Relaxed crystal structures

GaMoF6 (R-3), relaxed in r2SCAN+U:
{"group": "R-3", "cell": {"a": 5.059, "c": 13.78}, "sites": [["Ga", "3a", 0, 0, 0], ["Mo", "3b", 0, 0, 0.5], ["F", "18f", 0.0181, 0.3748, 0.746]]}

Cs2TlMoF6 (Fm-3m), relaxed in r2SCAN+U:
{"group": "Fm-3m", "cell": {"a": 9.421}, "sites": [["Cs", "8c", 0.25, 0.25, 0.25], ["Tl", "4a", 0, 0, 0], ["Mo", "4b", 0.5, 0.5, 0.5], ["F", "24e", 0.2808, 0, 0]]}

Tl2MoF6 (P-3m1), relaxed in r2SCAN+U:
{"group": "P-3m1", "cell": {"a": 5.994, "c": 4.83}, "sites": [["Tl", "2d", "1/3", "2/3", 0.3129], ["Mo", "1a", 0, 0, 0], ["F", "6i", 0.1562, 0.8438, 0.7687]]}

KTl2MoF6 (Fm-3m), relaxed in r2SCAN+U:
{"group": "Fm-3m", "cell": {"a": 9.056}, "sites": [["K", "4a", 0, 0, 0], ["Tl", "8c", 0.25, 0.25, 0.25], ["Mo", "4b", 0.5, 0.5, 0.5], ["F", "24e", 0.2731, 0, 0]]}

K2MoF6 (P-3m1), relaxed in r2SCAN+U:
{"group": "P-3m1", "cell": {"a": 5.803, "c": 4.653}, "sites": [["K", "2d", "1/3", "2/3", 0.3002], ["Mo", "1a", 0, 0, 0], ["F", "6i", 0.1621, 0.8379, 0.7641]]}

K3MoF6 (Fm-3m), relaxed in r2SCAN+U:
{"group": "Fm-3m", "cell": {"a": 9.019}, "sites": [["K", "4a", 0, 0, 0], ["K", "8c", 0.25, 0.25, 0.25], ["Mo", "4b", 0.5, 0.5, 0.5], ["F", "24e", 0.2724, 0, 0]]}

Cs3MoF6 (Fm-3m), relaxed in r2SCAN+U:
{"group": "Fm-3m", "cell": {"a": 9.687}, "sites": [["Cs", "4a", 0, 0, 0], ["Cs", "8c", 0.25, 0.25, 0.25], ["Mo", "4b", 0.5, 0.5, 0.5], ["F", "24e", 0.2871, 0, 0]]}
